Relaxed surfaces of Ba2GeThO6 (Fm-3m)

Miller indices refer to the conventional cell with roughly a = 8.4 Å. A slab's termination, or an adsorbate's site, needn't be the most stable one. Unless it was free, the lattice is the bulk crystal's, which may come from another functional.

A (100) slab (6 Ba, 3 Ge, 18 O and 3 Th atoms), relaxed in r2SCAN with the first 10 atoms held:
30
Lattice="5.9497 0 0 0 5.9497 0 0 0 26.4978" pbc="T T F"
O 2.975 2.975 12.107
Ba 2.975 0 12.287
Ba 0 2.975 12.287
O 0 0 12.467
Ge 0 0 14.391
O 1.36 1.36 14.391
O 4.59 1.36 14.391
Th 2.975 2.975 14.391
O 1.36 4.59 14.391
O 4.59 4.59 14.391
O 0 0 7.945
Ba 2.975 0 8.218
Ba 0 2.975 8.218
O 2.975 2.975 8.226
Ge 2.975 2.975 10.107
Th 0 0 10.182
O 1.614 1.614 10.166
O 4.335 1.614 10.166
O 1.614 4.335 10.166
O 4.335 4.335 10.166
O 0 0 16.488
Ba 2.975 0 16.596
Ba 0 2.975 16.596
O 2.975 2.975 16.609
Ge 2.975 2.975 18.407
O 1.628 1.628 18.573
O 4.322 1.628 18.573
O 1.628 4.322 18.573
O 4.322 4.322 18.573
Th 0 0 18.716

A (210) slab (12 Ba, 6 Ge, 36 O and 6 Th atoms), relaxed in r2SCAN:
60
Lattice="8.4141 0 0 -4.2071 9.4073 0 0 0 27.2499" pbc="T T F"
Ba 1.951 6.824 8.194
O 0.129 1.82 8.294
O 2.6 4.075 8.428
O 5.862 3.629 8.703
Th -0.078 3.747 8.868
O 3.852 8.185 8.86
Ge 4.17 3.822 9.231
O 0.229 8.419 9.2
Ba 2.141 0.494 9.402
Ba 6.409 0.816 9.772
O 0.113 5.727 9.91
O 3.947 2.359 10.221
O 4.217 5.185 10.355
Ge 0.051 7.509 10.821
O -0.013 2.996 10.941
O -1.837 7.512 10.867
Th 4.288 7.467 10.867
O 1.979 7.38 10.978
O 0.029 0.267 11.588
O 0.063 9.16 11.822
Ba 1.979 4.742 11.888
Ba -1.963 4.782 11.909
Th 4.169 1.868 12.531
O 6.463 1.942 12.509
Ge -0.012 1.878 12.603
O -0.008 6.536 12.6
O 1.899 1.933 12.671
O 4.304 6.636 13.026
O 4.246 3.945 13.597
Ba 2.066 8.443 13.614
Ba -2.066 8.49 13.636
O -0.039 3.581 13.653
O -0.097 0.89 14.224
O 2.308 5.593 14.579
Ge 4.219 5.648 14.647
O 4.215 0.99 14.65
O -2.256 5.584 14.741
Th 0.038 5.658 14.719
Ba 6.17 2.744 15.341
Ba 2.228 2.784 15.362
O -0.063 7.773 15.428
O 4.178 7.259 15.662
O 2.228 0.146 16.272
O 4.22 4.53 16.309
Ge 4.157 0.017 16.429
O 6.044 0.014 16.383
Th 8.333 0.059 16.383
O -0.01 2.341 16.895
O 0.26 5.167 17.029
O 4.094 1.799 17.34
Ba -2.202 6.709 17.478
Ba 2.066 7.032 17.848
Ge 0.037 3.704 18.019
O -0.229 8.514 18.05
Th 4.285 3.779 18.382
O -3.852 8.748 18.39
O -1.655 3.897 18.547
O 1.607 3.451 18.822
O 4.078 5.706 18.956
Ba 2.256 0.702 19.056

A (110) slab (16 Ba, 8 Ge, 48 O and 8 Th atoms), relaxed in r2SCAN:
80
Lattice="5.9497 0 0 0 16.8282 0 0 0 27.9542" pbc="T T F"
Ba 0.033 6.114 7.97
Ba 0.033 14.528 7.97
O 1.434 8.066 8.123
O 4.651 8.117 8.111
O 1.434 16.48 8.123
O 4.651 16.531 8.111
O 3.272 5.443 8.816
O 3.272 13.857 8.816
Ba 0.084 1.513 9.348
Ba 0.084 9.927 9.348
O 3.07 2.305 9.37
Th 3.052 7.954 9.449
O 3.07 10.719 9.37
Th 3.052 16.368 9.449
Ge 2.865 4.011 9.762
Ge 2.865 12.425 9.762
O 1.132 4.212 10.192
O 1.132 12.626 10.192
O 3.86 4.215 11.225
O 1.451 8.358 11.18
O 4.592 8.358 11.233
O 3.86 12.63 11.225
O 1.451 16.773 11.18
O 4.592 16.772 11.233
Th 5.938 4.202 12.29
Th 5.938 12.616 12.29
O 0.041 1.934 12.427
O 0.041 10.348 12.427
Ge 0.063 8.381 12.486
Ge 0.063 16.795 12.486
Ba 3.038 1.895 12.556
O 0.039 6.45 12.602
Ba 3.038 10.309 12.556
O 0.039 14.864 12.602
Ba 3.015 6.4 12.674
Ba 3.015 14.814 12.674
O 1.449 0.013 13.877
O 1.651 4.173 13.911
O 1.449 8.427 13.877
O 1.651 12.587 13.911
O 4.626 0.016 14.003
O 4.424 4.177 14.037
O 4.626 8.43 14.003
O 4.424 12.591 14.037
Ba 0.04 6.204 15.24
Ba 0.04 14.618 15.24
O 3.014 6.153 15.312
O 3.014 14.567 15.312
Ba 0.063 2.294 15.358
Ge 3.038 4.222 15.428
Ba 0.063 10.708 15.358
Ge 3.038 12.636 15.428
O 3.016 2.255 15.487
O 3.016 10.669 15.487
Th 2.963 8.402 15.624
Th 2.963 16.816 15.624
O 1.617 4.246 16.681
O 4.426 4.245 16.734
O 0.885 8.388 16.689
O 1.617 12.66 16.681
O 4.426 12.659 16.734
O 0.885 16.802 16.689
O 4.107 8.391 17.722
O 4.107 16.806 17.722
Ge 5.84 0.178 18.152
Ge 5.84 8.592 18.152
O 0.095 1.884 18.544
Th 0.077 4.65 18.465
O 0.095 10.298 18.544
Th 0.077 13.064 18.465
Ba 3.059 2.676 18.566
Ba 3.059 11.091 18.566
O 0.297 7.161 19.098
O 0.297 15.575 19.098
O 1.676 4.487 19.803
O 4.408 4.537 19.791
O 1.676 12.901 19.803
O 4.408 12.952 19.791
Ba 3.008 6.49 19.944
Ba 3.008 14.904 19.944

A (311) slab (20 Ba, 10 Ge, 60 O and 10 Th atoms), relaxed in r2SCAN with the first 38 atoms held:
100
Lattice="10.3051 0 0 3.435 11.3928 0 0 0 28.4847" pbc="T T F"
O 1.57 0.947 12.285
Ba 6.87 1.036 12.34
O 2.503 4.039 12.285
O 3.288 6.643 12.285
Ba 8.588 6.732 12.34
O 4.22 9.736 12.285
O 7.655 3.906 12.503
O 9.373 9.602 12.503
Th 3.435 2.071 12.974
Th 5.153 7.768 12.974
O 9.52 0.237 13.445
O 11.237 5.933 13.445
Ba 10.305 3.107 13.608
Ba 12.023 8.803 13.608
O 4.367 0.104 13.662
O 5.3 3.196 13.662
O 6.085 5.8 13.662
O 7.017 8.892 13.662
Ge 6.87 4.143 14.242
Ge 8.588 9.839 14.242
O 7.655 2.486 14.822
O 8.44 5.09 14.822
O 9.373 8.182 14.822
O 10.158 10.786 14.822
Ba 3.435 5.179 14.877
Ba 5.153 10.875 14.877
O 2.503 2.353 15.04
O 4.22 8.049 15.04
Th 8.588 0.518 15.511
Th 10.305 6.214 15.511
O 6.085 4.38 15.982
O 7.802 10.076 15.982
Ba 5.153 1.554 16.145
Ba 6.87 7.25 16.145
O 10.452 1.642 16.199
O 11.237 4.246 16.199
O 12.17 7.339 16.199
O 12.955 9.943 16.199
O 2.371 5.657 6.827
Th 3.986 4.807 7.705
O 4.231 2.418 8.207
Ba 10.825 6.193 8.448
O 9.781 2.964 8.601
O 11.609 8.966 8.613
Ba 8.891 0.427 8.681
O 5.409 6.128 8.688
O 6.09 8.699 8.799
Ge 5.262 1.622 9.368
Ge 6.864 7.215 9.363
O 9.357 11.39 9.382
O 2.846 5.004 9.527
O 7.896 5.696 9.454
Ba 3.623 8.378 9.634
Ba 1.666 2.477 9.838
O 6.641 2.634 9.768
O 8.453 8.153 9.874
O 4.133 11.194 9.971
Th 8.639 3.704 10.282
Th 10.304 9.302 10.31
Ba 6.714 10.284 10.777
O 4.282 1.655 10.862
O 11.346 7.267 11.026
O 10.583 4.732 11.052
O 6.18 7.211 11.066
O 9.441 1.715 11.196
Ba 5.151 4.718 11.169
O 12.072 10.518 11.159
Ge 10.276 0.012 11.692
Ge 11.997 5.706 11.799
Ge 1.743 2.58 16.686
Ge 3.465 8.274 16.792
Ba 8.59 3.568 17.316
O 4.299 6.57 17.289
O 5.103 9.161 17.326
O 7.56 1.075 17.418
O 3.157 3.553 17.433
O 2.394 1.019 17.459
O 9.458 6.63 17.622
Ba 10.461 9.394 17.708
Th 5.101 4.582 18.202
Th 6.871 10.376 18.175
O 2.737 8.484 18.514
O 5.287 0.132 18.611
Ba 1.769 5.808 18.646
O 7.099 5.652 18.717
Ba 13.552 11.3 18.851
O 5.844 2.59 19.031
O 10.894 3.282 18.957
Ge 6.876 1.07 19.122
Ge 8.478 6.664 19.117
O 7.818 8.289 19.102
O 11.085 10.979 19.686
O 8.331 2.158 19.796
Ba 4.85 7.859 19.804
O 3.959 5.322 19.884
O 5.566 10.712 19.871
Ba 2.915 2.093 20.037
O 9.509 5.867 20.277
Th 9.755 3.479 20.78
O 1.064 2.629 21.658
